Relaxed structures from a DFT study of interstitial B at the coincidence interface of C54 TiSi2(001) with bcc Ta(110)

They can include metastable forms and reference structures, such as a clean host or a free molecule. Learned potentials proposed many of the starting structures, and made any amorphous part.

A periodic cell (BSi72Ta60Ti36), relaxed in r2SCAN with the first 33 atoms held:
169
Lattice="7.1153 4.1324 0 -7.2 12.3972 0 -0.6965 -0.1469 22.2986" pbc="T T T"
Ta 2.035 4.507 18.835
Ta 0.564 1.54 19.219
Ta -2.115 6.433 19.221
Ta 0.659 7.025 19.24
Ta 3.507 7.469 19.218
Ta -0.79 9.544 19.167
Ta -2.353 11.867 19.162
Ta -3.794 14.383 19.241
Ta -1.022 14.981 19.207
Ta -0.773 4.052 19.287
Ta 4.842 4.965 19.277
Ta -3.633 8.828 19.296
Ta 0.491 12.584 19.294
Ta 2.095 10.055 19.424
Ta -5.242 11.346 19.424
Si 4.44 3.232 21.324
Si -0.367 5.791 21.334
Si -2.848 10.268 21.32
Si -0.292 11.151 21.319
Si 2.057 1.671 21.457
Si -0.278 2.968 21.527
Ti 2.036 4.512 21.451
Si 4.355 6.055 21.519
Si -3.042 7.256 21.472
Si 2.013 7.353 21.452
Si -0.079 14.169 21.454
Ti -0.282 0.277 21.595
Ti -2.762 4.611 21.595
Ti -0.439 8.493 21.567
Ti -2.695 12.928 21.564
Ti -5.122 8.642 21.68
Si 1.973 9.988 21.915
Si -5.097 11.433 21.916
Si 3.971 3.961 1.298
Si 1.479 5.282 1.292
Ti -0.871 6.667 1.325
Si -0.812 12.244 1.348
Ti -0.882 14.983 1.311
Ti 1.564 2.537 1.398
Si -0.784 3.924 1.381
Si 6.228 5.324 1.376
Ti 3.878 6.709 1.387
Si 1.524 8.075 1.364
Si -0.939 9.412 1.359
Si -3.277 13.574 1.38
Si -3.219 8.088 1.48
Si 3.892 9.417 1.512
Ti -3.171 10.807 1.527
Ti 1.412 10.844 1.511
Si -5.646 12.231 1.522
Si 1.456 13.566 1.468
Ti -0.83 2.545 3.549
Ti 3.923 2.572 3.512
Si 6.345 3.946 3.51
Si 1.583 3.96 3.507
Si -0.883 5.275 3.525
Si 3.867 5.269 3.487
Ti 1.531 6.66 3.477
Si -0.825 8.073 3.498
Si 1.492 9.381 3.543
Ti -0.862 10.824 3.512
Si -0.908 13.576 3.48
Si 1.521 1.183 3.597
Ti -3.214 6.673 3.596
Si 3.945 8.052 3.577
Si -3.259 9.413 3.626
Ti -5.608 10.813 3.601
Si -3.22 12.24 3.577
Si 1.551 12.219 3.584
Ti 5.09 4.599 5.632
Si 2.733 5.981 5.624
Si 0.308 7.328 5.595
Si 0.356 10.131 5.627
Ti 0.306 12.883 5.644
Si -2.054 14.223 5.608
Si 0.383 1.852 5.726
Si 2.679 3.194 5.667
Ti 0.332 4.561 5.668
Si -1.987 5.942 5.74
Si -4.453 7.342 5.674
Si 5.035 7.317 5.705
Ti -2.029 8.689 5.722
Ti 2.695 8.71 5.68
Si -4.38 10.132 5.721
Si -6.87 11.491 5.692
Si -2.088 11.458 5.678
Ti -4.446 12.852 5.711
Si 5.233 3.137 7.673
Si 0.307 6.024 7.659
Ti 0.375 8.774 7.722
Si 0.313 11.478 7.743
Si 2.786 1.84 7.842
Ti 2.576 4.616 7.795
Si 5.1 5.934 7.794
Si 2.602 7.269 7.808
Ti -4.308 8.689 7.8
Si -1.95 10.123 7.838
Si 2.742 10.144 7.769
Ti -2.056 12.867 7.807
Si 0.387 14.221 7.783
Ti 0.402 0.433 7.899
Si 0.237 3.184 7.913
Si -2.014 7.244 7.949
Si -4.437 11.468 7.903
Ti -2.14 4.542 7.956
Si 3.989 3.717 9.561
Ti 0.779 7.073 9.848
Si 2.829 8.728 9.816
Si -5.467 9.468 9.81
Ti 3.863 6.434 9.923
Ti 1.496 10.858 9.891
Si -0.909 12.007 9.866
Ti -0.823 14.836 9.931
Ti 1.488 2.241 9.961
Si -3.264 8.083 10.048
Ti -3.156 10.743 10.007
Si 6.062 5.119 10.086
Si -1.645 6.09 10.137
Si -0.676 9.382 10.121
Si -3.195 13.581 10.111
Si -0.852 3.752 10.172
Si -5.581 11.969 10.2
Si 1.907 4.738 10.441
B 0.475 12.676 11.096
Ta 4.166 3.607 12.068
Ta -2.989 4.959 12.148
Ta -1.578 7.963 12.143
Ta 1.282 8.642 12.139
Ta -0.14 5.553 12.21
Ta -1.527 2.455 12.275
Ta -4.511 7.585 12.296
Ta -0.229 10.94 12.332
Ta -7.268 12.454 12.32
Ta -4.451 13.03 12.314
Ta -1.569 13.439 12.284
Ta 1.292 3.139 12.442
Ta 2.701 6.192 12.4
Ta -5.822 10.155 12.375
Ta -3.033 10.482 12.6
Ta -2.268 6.47 14.532
Ta 0.582 7.064 14.539
Ta -0.839 4.027 14.587
Ta 2.029 4.578 14.602
Ta 4.85 5.102 14.551
Ta 3.472 7.665 14.577
Ta -0.869 9.468 14.623
Ta 1.97 10.075 14.569
Ta -3.729 14.5 14.578
Ta -0.908 15.025 14.623
Ta 0.583 1.513 14.657
Ta -3.76 8.933 14.655
Ta -5.168 11.473 14.708
Ta -2.295 12.011 14.665
Ta 0.538 12.544 14.701
Ta 2.774 6.119 16.841
Ta -1.533 2.476 16.913
Ta 1.273 2.976 16.863
Ta 4.172 3.557 16.865
Ta -2.945 4.965 16.884
Ta -0.122 5.527 16.873
Ta -1.537 7.954 16.884
Ta 1.313 8.579 16.894
Ta -3.028 10.424 16.943
Ta -0.127 11.006 16.933
Ta -7.322 12.373 16.913
Ta -1.611 13.485 16.9
Ta -4.423 7.408 16.952
Ta -5.861 9.903 17.002
Ta -4.475 12.895 16.955

A periodic cell (BSi72Ta60Ti36), relaxed in r2SCAN with the first 33 atoms held:
169
Lattice="7.1153 4.1324 0 -7.2 12.3972 0 -0.6965 -0.1469 22.2986" pbc="T T T"
Ta 2.035 4.507 18.835
Ta 0.564 1.54 19.219
Ta -2.115 6.433 19.221
Ta 0.659 7.025 19.24
Ta 3.507 7.469 19.218
Ta -0.79 9.544 19.167
Ta -2.353 11.867 19.162
Ta -3.794 14.383 19.241
Ta -1.022 14.981 19.207
Ta -0.773 4.052 19.287
Ta 4.842 4.965 19.277
Ta -3.633 8.828 19.296
Ta 0.491 12.584 19.294
Ta 2.095 10.055 19.424
Ta -5.242 11.346 19.424
Si 4.44 3.232 21.324
Si -0.367 5.791 21.334
Si -2.848 10.268 21.32
Si -0.292 11.151 21.319
Si 2.057 1.671 21.457
Si -0.278 2.968 21.527
Ti 2.036 4.512 21.451
Si 4.355 6.055 21.519
Si -3.042 7.256 21.472
Si 2.013 7.353 21.452
Si -0.079 14.169 21.454
Ti -0.282 0.277 21.595
Ti -2.762 4.611 21.595
Ti -0.439 8.493 21.567
Ti -2.695 12.928 21.564
Ti -5.122 8.642 21.68
Si 1.973 9.988 21.915
Si -5.097 11.433 21.916
Si 3.977 4.001 1.3
Si 1.484 5.32 1.292
Ti -0.863 6.703 1.323
Si -0.932 9.446 1.347
Si -0.802 12.278 1.336
Ti -0.874 15.021 1.303
Ti 1.573 2.576 1.392
Si -0.775 3.962 1.381
Si 6.235 5.368 1.366
Ti 3.887 6.747 1.389
Si 1.532 8.106 1.365
Si -3.271 13.619 1.372
Si -3.211 8.119 1.479
Si 3.903 9.453 1.515
Ti -3.16 10.844 1.522
Ti 1.423 10.877 1.509
Si -5.638 12.274 1.515
Si 1.464 13.601 1.46
Ti -0.847 2.595 3.547
Ti 3.913 2.618 3.512
Si 1.576 4.007 3.497
Si 6.317 3.999 3.491
Si -0.893 5.322 3.525
Si 3.849 5.322 3.491
Ti 1.52 6.708 3.486
Si -0.823 8.12 3.488
Si 1.502 9.421 3.542
Ti -0.864 10.872 3.492
Si -0.922 13.626 3.461
Si 1.506 1.24 3.585
Ti -3.212 6.718 3.598
Si 3.938 8.103 3.588
Si -3.262 9.461 3.619
Ti -5.614 10.862 3.586
Si -3.24 12.296 3.552
Si 1.565 12.262 3.573
Ti 0.34 4.633 5.648
Ti 5.079 4.682 5.627
Si 2.726 6.068 5.641
Si 0.306 7.426 5.605
Si 0.337 10.181 5.608
Si -6.876 11.606 5.634
Si -2.067 11.578 5.646
Ti 0.307 12.967 5.602
Si -2.059 14.286 5.612
Si 0.374 1.939 5.715
Si -2.087 3.268 5.718
Si 2.672 3.267 5.666
Si -4.432 7.405 5.673
Ti -2.023 8.75 5.699
Ti 2.696 8.789 5.706
Si -4.394 10.209 5.705
Ti -4.453 12.931 5.685
Si -1.972 6.023 5.773
Si 0.259 6.098 7.621
Si 0.527 11.573 7.601
Si 5.138 3.232 7.65
Si -2.132 10.241 7.665
Si 0.301 14.371 7.668
Si 2.764 1.916 7.833
Ti 2.541 4.694 7.803
Si 5.053 6.027 7.81
Si 2.556 7.362 7.848
Ti -4.284 8.771 7.802
Ti 0.316 8.911 7.78
Si 2.759 10.229 7.813
Ti 0.358 0.524 7.865
Si 0.203 3.26 7.904
Si -4.456 11.574 7.868
Ti -2.026 12.931 7.861
Ti -2.145 4.63 7.999
Si -2 7.312 8.026
B -0.775 10.872 9.007
Si 3.975 3.848 9.574
Si -5.672 9.579 9.602
Ti 1.442 2.301 9.944
Ti 0.695 7.028 9.852
Si 2.768 8.851 9.869
Ti -3.038 11.065 9.929
Ti 1.49 11.052 9.923
Ti -0.886 14.996 9.851
Ti 3.815 6.545 9.973
Si 6.064 5.204 10.088
Si -5.604 12.027 10.134
Si -3.234 13.757 10.142
Si -0.883 3.847 10.213
Si -1.844 6.192 10.289
Si -0.514 9.313 10.337
Si -0.606 12.511 10.251
Si -3.533 8.566 10.377
Si 1.886 4.758 10.465
Ta 4.17 3.564 12.082
Ta -5.835 9.816 12.127
Ta -2.9 4.812 12.218
Ta 1.364 8.573 12.185
Ta -1.466 2.399 12.299
Ta -0.094 5.487 12.261
Ta -1.478 7.881 12.263
Ta -7.244 12.338 12.289
Ta -4.436 12.88 12.272
Ta -1.654 13.438 12.347
Ta -4.35 7.269 12.41
Ta -0.164 10.975 12.362
Ta 1.344 3.07 12.476
Ta 2.738 6.1 12.47
Ta -3.003 10.28 12.459
Ta 0.61 1.409 14.639
Ta -0.787 3.958 14.618
Ta 2.07 4.503 14.625
Ta 4.896 5.037 14.576
Ta -2.215 6.411 14.603
Ta 0.628 7.018 14.59
Ta 3.518 7.59 14.633
Ta -0.832 9.452 14.641
Ta -5.167 11.333 14.602
Ta 0.565 12.487 14.62
Ta -3.724 14.399 14.573
Ta -0.893 14.96 14.611
Ta -3.716 8.88 14.661
Ta 2 10.003 14.653
Ta -2.313 11.928 14.659
Ta -1.505 2.428 16.928
Ta 1.305 2.92 16.863
Ta 4.187 3.511 16.874
Ta -2.919 4.934 16.916
Ta -0.1 5.495 16.89
Ta 2.804 6.079 16.857
Ta -1.512 7.941 16.902
Ta 1.339 8.558 16.93
Ta -3.028 10.4 16.923
Ta -0.127 11 16.925
Ta -7.305 12.327 16.899
Ta -4.47 12.839 16.927
Ta -1.617 13.45 16.891
Ta -4.403 7.392 16.974
Ta -5.859 9.868 16.962

A periodic cell (BSi72Ta60Ti36), relaxed in r2SCAN with the first 33 atoms held:
169
Lattice="7.1153 4.1324 0 -7.2 12.3972 0 -0.6965 -0.1469 22.2986" pbc="T T T"
Ta 2.035 4.507 18.835
Ta 0.564 1.54 19.219
Ta -2.115 6.433 19.221
Ta 0.659 7.025 19.24
Ta 3.507 7.469 19.218
Ta -0.79 9.544 19.167
Ta -2.353 11.867 19.162
Ta -3.794 14.383 19.241
Ta -1.022 14.981 19.207
Ta -0.773 4.052 19.287
Ta 4.842 4.965 19.277
Ta -3.633 8.828 19.296
Ta 0.491 12.584 19.294
Ta 2.095 10.055 19.424
Ta -5.242 11.346 19.424
Si 4.44 3.232 21.324
Si -0.367 5.791 21.334
Si -2.848 10.268 21.32
Si -0.292 11.151 21.319
Si 2.057 1.671 21.457
Si -0.278 2.968 21.527
Ti 2.036 4.512 21.451
Si 4.355 6.055 21.519
Si -3.042 7.256 21.472
Si 2.013 7.353 21.452
Si -0.079 14.169 21.454
Ti -0.282 0.277 21.595
Ti -2.762 4.611 21.595
Ti -0.439 8.493 21.567
Ti -2.695 12.928 21.564
Ti -5.122 8.642 21.68
Si 1.973 9.988 21.915
Si -5.097 11.433 21.916
Si 3.969 3.992 1.301
Si 1.477 5.316 1.292
Ti -0.869 6.7 1.33
Si -0.81 12.269 1.348
Ti -0.881 15.012 1.306
Ti 1.566 2.569 1.394
Si -0.782 3.958 1.384
Si 6.23 5.359 1.367
Ti 3.881 6.741 1.39
Si 1.527 8.107 1.372
Si -0.937 9.441 1.359
Si -3.277 13.605 1.376
Si -3.215 8.118 1.483
Si 3.897 9.449 1.517
Ti -3.167 10.837 1.528
Ti 1.418 10.871 1.512
Si -5.641 12.263 1.517
Si 1.457 13.592 1.464
Ti -0.859 2.587 3.547
Ti 3.9 2.61 3.512
Si 1.563 3.999 3.501
Si 6.309 3.985 3.494
Si -0.907 5.319 3.529
Si 3.836 5.313 3.489
Ti 1.506 6.701 3.486
Si -0.844 8.116 3.507
Ti -0.876 10.863 3.518
Si -0.926 13.615 3.472
Si 1.496 1.227 3.584
Ti -3.231 6.712 3.601
Si 3.919 8.098 3.587
Si 1.474 9.422 3.558
Si -3.269 9.45 3.63
Ti -5.625 10.852 3.589
Si -3.237 12.276 3.575
Si 1.543 12.255 3.582
Ti 5.067 4.67 5.619
Si 2.713 6.053 5.639
Si 0.293 7.408 5.605
Si 0.344 10.2 5.648
Si -6.886 11.585 5.641
Ti 0.282 12.934 5.627
Si -2.081 14.262 5.606
Si 0.361 1.924 5.713
Si 2.656 3.252 5.668
Ti 0.322 4.623 5.654
Si -4.465 7.403 5.679
Si 5.015 7.391 5.715
Ti -2.041 8.755 5.743
Ti 2.679 8.782 5.711
Si -4.408 10.186 5.71
Si -2.112 11.513 5.69
Ti -4.473 12.916 5.689
Si -1.998 6.018 5.77
Si 5.128 3.224 7.641
Si 0.247 6.086 7.637
Si 0.256 14.345 7.674
Si 2.747 1.902 7.836
Ti 2.531 4.68 7.801
Si 5.046 6.013 7.803
Si 2.564 7.343 7.837
Ti -4.307 8.76 7.793
Ti 0.351 8.849 7.761
Si 2.708 10.248 7.819
Si -4.477 11.537 7.845
Si 0.274 11.571 7.757
Ti -2.09 12.925 7.845
Ti 0.343 0.515 7.869
Si 0.198 3.247 7.905
Si -1.946 10.202 7.862
Ti -2.174 4.618 7.98
Si -2.046 7.299 8
Si 3.964 3.815 9.564
Si -5.712 9.545 9.595
Ti -0.888 15.021 9.848
Ti 0.736 7.034 9.853
Si 2.781 8.872 9.855
Ti -3.202 10.932 9.93
Ti 1.402 11.04 9.927
Ti 1.437 2.301 9.962
Ti 3.81 6.54 9.961
Si 6.045 5.22 10.09
Si -5.611 12.005 10.135
Si -0.858 12.418 10.134
Si -3.133 13.698 10.145
Si -0.903 3.81 10.165
Si -1.8 6.135 10.22
Si -0.65 9.34 10.18
Si -3.559 8.408 10.297
Si 1.912 4.762 10.459
B -2.328 11.909 11.856
Ta 4.221 3.755 12.075
Ta -5.812 9.842 12.085
Ta -2.877 4.782 12.198
Ta -0.071 5.452 12.23
Ta -1.432 7.78 12.197
Ta 1.345 8.573 12.151
Ta -4.337 12.883 12.247
Ta -1.431 2.434 12.305
Ta -0.264 10.972 12.259
Ta -7.179 12.424 12.293
Ta -4.397 7.165 12.368
Ta -1.431 13.83 12.386
Ta 1.414 3.082 12.494
Ta 2.74 6.138 12.46
Ta -3.108 9.951 12.468
Ta -2.28 11.929 14.499
Ta 0.662 1.437 14.646
Ta -0.771 3.97 14.624
Ta 2.089 4.525 14.633
Ta 4.928 5.089 14.593
Ta -2.218 6.393 14.587
Ta 0.618 7.024 14.575
Ta 3.522 7.599 14.64
Ta -0.857 9.428 14.595
Ta 1.971 9.984 14.641
Ta -5.098 11.339 14.577
Ta 0.552 12.476 14.588
Ta -3.668 14.435 14.557
Ta -0.813 15.045 14.684
Ta -3.753 8.798 14.758
Ta -1.499 2.441 16.934
Ta 1.328 2.923 16.863
Ta 4.207 3.517 16.874
Ta -2.913 4.934 16.916
Ta -0.094 5.502 16.886
Ta 2.809 6.087 16.862
Ta -1.518 7.94 16.892
Ta 1.333 8.56 16.921
Ta -3.011 10.413 16.918
Ta -0.147 10.999 16.907
Ta -7.275 12.346 16.919
Ta -4.433 12.845 16.911
Ta -1.604 13.443 16.875
Ta -4.422 7.371 16.991
Ta -5.84 9.868 16.953

A periodic cell (BSi72Ta60Ti36), relaxed in r2SCAN with the first 33 atoms held:
169
Lattice="7.1153 4.1324 0 -7.2 12.3972 0 -0.6965 -0.1469 22.2986" pbc="T T T"
Ta 2.035 4.507 18.835
Ta 0.564 1.54 19.219
Ta -2.115 6.433 19.221
Ta 0.659 7.025 19.24
Ta 3.507 7.469 19.218
Ta -0.79 9.544 19.167
Ta -2.353 11.867 19.162
Ta -3.794 14.383 19.241
Ta -1.022 14.981 19.207
Ta -0.773 4.052 19.287
Ta 4.842 4.965 19.277
Ta -3.633 8.828 19.296
Ta 0.491 12.584 19.294
Ta 2.095 10.055 19.424
Ta -5.242 11.346 19.424
Si 4.44 3.232 21.324
Si -0.367 5.791 21.334
Si -2.848 10.268 21.32
Si -0.292 11.151 21.319
Si 2.057 1.671 21.457
Si -0.278 2.968 21.527
Ti 2.036 4.512 21.451
Si 4.355 6.055 21.519
Si -3.042 7.256 21.472
Si 2.013 7.353 21.452
Si -0.079 14.169 21.454
Ti -0.282 0.277 21.595
Ti -2.762 4.611 21.595
Ti -0.439 8.493 21.567
Ti -2.695 12.928 21.564
Ti -5.122 8.642 21.68
Si 1.973 9.988 21.915
Si -5.097 11.433 21.916
Si 3.967 3.991 1.301
Si 1.474 5.316 1.298
Ti -0.873 6.699 1.331
Ti -0.883 15.012 1.305
Ti 1.563 2.573 1.4
Si -0.784 3.958 1.383
Si 6.227 5.359 1.363
Ti 3.876 6.74 1.388
Si 1.521 8.105 1.374
Si -0.94 9.437 1.367
Si -0.814 12.269 1.352
Si -3.281 13.604 1.378
Si -3.216 8.121 1.478
Si 3.897 9.446 1.51
Ti -3.169 10.841 1.528
Ti 1.414 10.872 1.51
Si -5.643 12.266 1.515
Si 1.456 13.595 1.461
Ti -0.869 2.584 3.542
Ti 3.89 2.612 3.514
Si 1.542 4.005 3.521
Si 6.306 3.985 3.486
Si -0.915 5.313 3.53
Si 3.822 5.316 3.486
Ti 1.492 6.704 3.495
Si -0.846 8.111 3.52
Ti -0.887 10.865 3.522
Si -0.93 13.617 3.472
Si 1.491 1.225 3.586
Ti -3.247 6.713 3.581
Si 3.903 8.097 3.576
Si -3.279 9.449 3.623
Si 1.457 9.423 3.557
Ti -5.63 10.854 3.588
Si -3.242 12.279 3.582
Si 1.528 12.26 3.575
Ti 5.06 4.66 5.604
Si 2.7 6.047 5.64
Si 0.335 10.195 5.649
Si -6.894 11.583 5.636
Ti 0.282 12.933 5.631
Si -2.086 14.258 5.6
Si 0.352 1.932 5.706
Si 2.649 3.266 5.669
Ti 0.301 4.659 5.702
Si -2.01 6.041 5.719
Si -4.469 7.417 5.658
Si 0.273 7.379 5.655
Si 5.005 7.384 5.69
Ti -2.049 8.772 5.738
Ti 2.664 8.776 5.696
Si -4.404 10.198 5.707
Si -2.114 11.521 5.701
Ti -4.482 12.931 5.703
Si 5.142 3.212 7.622
Si 0.28 14.342 7.669
Ti 2.508 4.68 7.804
Si 5.031 5.993 7.771
Si 0.179 6.115 7.806
Si 2.549 7.33 7.82
Ti -4.298 8.774 7.791
Ti 0.36 8.867 7.776
Si 2.713 10.254 7.781
Si 0.305 11.567 7.781
Ti -2.09 12.943 7.843
Ti 0.331 0.512 7.858
Si 2.704 1.926 7.861
Si 0.183 3.253 7.876
Ti -2.205 4.603 7.905
Si -2.129 7.282 7.89
Si -1.933 10.21 7.89
Si -4.473 11.543 7.852
Si 3.969 3.803 9.532
Si -5.685 9.567 9.601
Si 2.877 8.855 9.781
Ti -0.912 14.958 9.835
Ti 3.809 6.465 9.927
Ti 1.539 11.03 9.934
Ti -3.143 11.081 9.948
Ti 1.332 2.333 9.977
Si -1.064 3.683 10.029
Si -1.477 6.073 10.032
Ti 0.9 7.121 9.996
Si -0.68 12.356 10.032
Si 6.049 5.146 10.072
Si -5.655 12.04 10.105
Si -3.292 13.752 10.126
Si -0.665 9.456 10.207
Si -3.534 8.566 10.348
Si 1.969 4.715 10.504
Ta 4.279 3.616 12.044
Ta -2.849 4.854 12.146
Ta -0.13 5.054 12.146
Ta -1.399 7.745 12.147
Ta -5.814 9.851 12.101
Ta 1.519 8.941 12.162
Ta -1.43 2.374 12.272
B 0.692 7.009 12.275
Ta -0.219 11.051 12.258
Ta -7.207 12.329 12.282
Ta -4.383 12.793 12.255
Ta -1.615 13.441 12.271
Ta -4.341 7.36 12.438
Ta -2.947 10.236 12.432
Ta 2.749 6.156 12.462
Ta 1.547 2.931 12.563
Ta 0.634 7.016 14.526
Ta -0.769 3.912 14.638
Ta 4.922 5.043 14.577
Ta -2.173 6.399 14.567
Ta 3.545 7.605 14.639
Ta -0.802 9.47 14.605
Ta -5.139 11.316 14.61
Ta -2.277 11.923 14.626
Ta 0.584 12.499 14.605
Ta -3.676 14.379 14.58
Ta -0.875 14.951 14.591
Ta 0.631 1.374 14.671
Ta 2.088 4.501 14.653
Ta -3.682 8.889 14.669
Ta 2.042 10.046 14.698
Ta -1.501 2.426 16.93
Ta 1.323 2.918 16.873
Ta 4.2 3.517 16.875
Ta -2.905 4.939 16.907
Ta -0.08 5.495 16.886
Ta 2.801 6.086 16.858
Ta -1.489 7.936 16.884
Ta 1.343 8.56 16.938
Ta -3.005 10.395 16.913
Ta -0.117 10.999 16.919
Ta -7.296 12.322 16.904
Ta -4.454 12.831 16.93
Ta -1.609 13.449 16.876
Ta -4.389 7.396 16.977
Ta -5.849 9.863 16.961

A periodic cell (BSi72Ta60Ti36), relaxed in r2SCAN with the first 33 atoms held:
169
Lattice="7.1153 4.1324 0 -7.2 12.3972 0 -0.6965 -0.1469 22.2986" pbc="T T T"
Ta 2.035 4.507 18.835
Ta 0.564 1.54 19.219
Ta -2.115 6.433 19.221
Ta 0.659 7.025 19.24
Ta 3.507 7.469 19.218
Ta -0.79 9.544 19.167
Ta -2.353 11.867 19.162
Ta -3.794 14.383 19.241
Ta -1.022 14.981 19.207
Ta -0.773 4.052 19.287
Ta 4.842 4.965 19.277
Ta -3.633 8.828 19.296
Ta 0.491 12.584 19.294
Ta 2.095 10.055 19.424
Ta -5.242 11.346 19.424
Si 4.44 3.232 21.324
Si -0.367 5.791 21.334
Si -2.848 10.268 21.32
Si -0.292 11.151 21.319
Si 2.057 1.671 21.457
Si -0.278 2.968 21.527
Ti 2.036 4.512 21.451
Si 4.355 6.055 21.519
Si -3.042 7.256 21.472
Si 2.013 7.353 21.452
Si -0.079 14.169 21.454
Ti -0.282 0.277 21.595
Ti -2.762 4.611 21.595
Ti -0.439 8.493 21.567
Ti -2.695 12.928 21.564
Ti -5.122 8.642 21.68
Si 1.973 9.988 21.915
Si -5.097 11.433 21.916
Si 3.985 4.011 1.294
Si 1.494 5.343 1.287
Ti -0.852 6.727 1.328
Ti -0.866 15.031 1.307
Ti 1.583 2.591 1.387
Si -0.767 3.983 1.375
Si 6.248 5.381 1.363
Ti 3.897 6.767 1.386
Si 1.539 8.135 1.371
Si -0.922 9.465 1.366
Si -0.794 12.291 1.352
Si -3.264 13.621 1.376
Si -3.198 8.141 1.486
Si 3.914 9.48 1.517
Ti -3.152 10.856 1.528
Ti 1.434 10.897 1.517
Si -5.628 12.284 1.513
Si 1.473 13.614 1.467
Ti -0.833 2.619 3.534
Ti 3.937 2.636 3.503
Si 1.591 4.027 3.479
Si 6.341 4.013 3.484
Si 3.874 5.341 3.481
Si -0.889 5.352 3.519
Ti 1.531 6.728 3.481
Si -0.822 8.148 3.512
Ti -0.848 10.892 3.528
Si -0.898 13.641 3.486
Si 1.529 1.26 3.57
Ti -3.206 6.74 3.608
Si 3.942 8.13 3.579
Si -3.239 9.475 3.639
Si 1.497 9.454 3.564
Ti -5.589 10.88 3.589
Si -3.198 12.305 3.571
Si 1.568 12.285 3.591
Si 2.691 3.303 5.64
Ti 0.365 4.672 5.615
Ti 5.101 4.704 5.614
Si 2.76 6.091 5.621
Si 0.332 7.46 5.601
Si -6.86 11.61 5.625
Si -2.034 14.33 5.629
Si 0.391 1.973 5.681
Si -2.06 3.317 5.707
Si -4.424 7.454 5.689
Ti 2.722 8.823 5.707
Si -4.37 10.232 5.721
Si 0.387 10.249 5.655
Si -2.08 11.564 5.705
Ti -4.442 12.95 5.667
Ti 0.318 12.977 5.65
Si -1.954 6.068 5.782
Ti -2.001 8.81 5.763
Si 0.306 6.09 7.607
Si 5.107 3.32 7.72
Si 0.264 14.424 7.694
Ti 0.401 0.563 7.804
Si 2.821 1.952 7.755
Si 0.271 3.317 7.847
Ti 2.614 4.723 7.803
Si 5.096 6.071 7.759
Si 2.596 7.372 7.818
Ti -4.253 8.817 7.81
Ti 0.392 8.903 7.768
Si 2.779 10.288 7.8
Si -4.444 11.592 7.847
Si 0.337 11.62 7.797
Si -1.902 10.273 7.901
Ti -2.046 12.993 7.861
Ti -2.096 4.681 8.011
Si -1.938 7.367 8.022
Si -5.669 9.62 9.599
Si 3.87 3.827 9.702
Ti 0.579 7.096 9.813
Si 2.728 8.819 9.816
Si -0.782 1.37 9.869
Ti 1.606 2.355 9.867
Ti 3.872 6.563 9.929
Ti 1.571 11.08 9.934
Ti -0.938 15.084 9.913
Ti -3.144 11.117 9.956
Si -5.683 12.073 10.131
Si -0.643 12.404 10.087
Si -0.83 3.921 10.242
Si -0.644 9.497 10.189
Si -3.195 13.778 10.183
Si 1.66 4.832 10.34
Si -1.992 6.324 10.327
Si -3.506 8.614 10.37
B 4.981 4.783 11.066
Ta 1.361 8.547 12.145
Ta -5.858 9.832 12.107
Ta -2.928 4.812 12.179
Ta -1.516 2.427 12.349
Ta 4.053 3.28 12.342
Ta -0.11 5.518 12.258
Ta -1.436 7.934 12.253
Ta -0.141 10.983 12.275
Ta -7.335 12.345 12.28
Ta -4.464 12.817 12.291
Ta -1.633 13.355 12.328
Ta 1.236 3.035 12.385
Ta 2.765 5.982 12.38
Ta -4.32 7.276 12.381
Ta -2.988 10.283 12.444
Ta 0.577 1.39 14.632
Ta -0.799 3.966 14.626
Ta 2.05 4.484 14.587
Ta -2.216 6.407 14.596
Ta 0.623 7.024 14.568
Ta 3.493 7.559 14.581
Ta -3.71 8.87 14.649
Ta -0.821 9.455 14.619
Ta 2.002 9.986 14.615
Ta -5.193 11.305 14.601
Ta 0.569 12.469 14.6
Ta -3.774 14.321 14.643
Ta -0.927 14.917 14.624
Ta 4.868 5.008 14.655
Ta -2.311 11.899 14.662
Ta 2.788 6.079 16.84
Ta -1.522 2.43 16.932
Ta 1.273 2.913 16.862
Ta 4.164 3.489 16.898
Ta -2.928 4.928 16.902
Ta -0.111 5.498 16.879
Ta -1.515 7.937 16.896
Ta 1.337 8.555 16.916
Ta -3.026 10.382 16.919
Ta -0.121 10.989 16.917
Ta -7.323 12.318 16.904
Ta -4.488 12.814 16.94
Ta -1.62 13.43 16.903
Ta -4.404 7.381 16.963
Ta -5.863 9.854 16.953
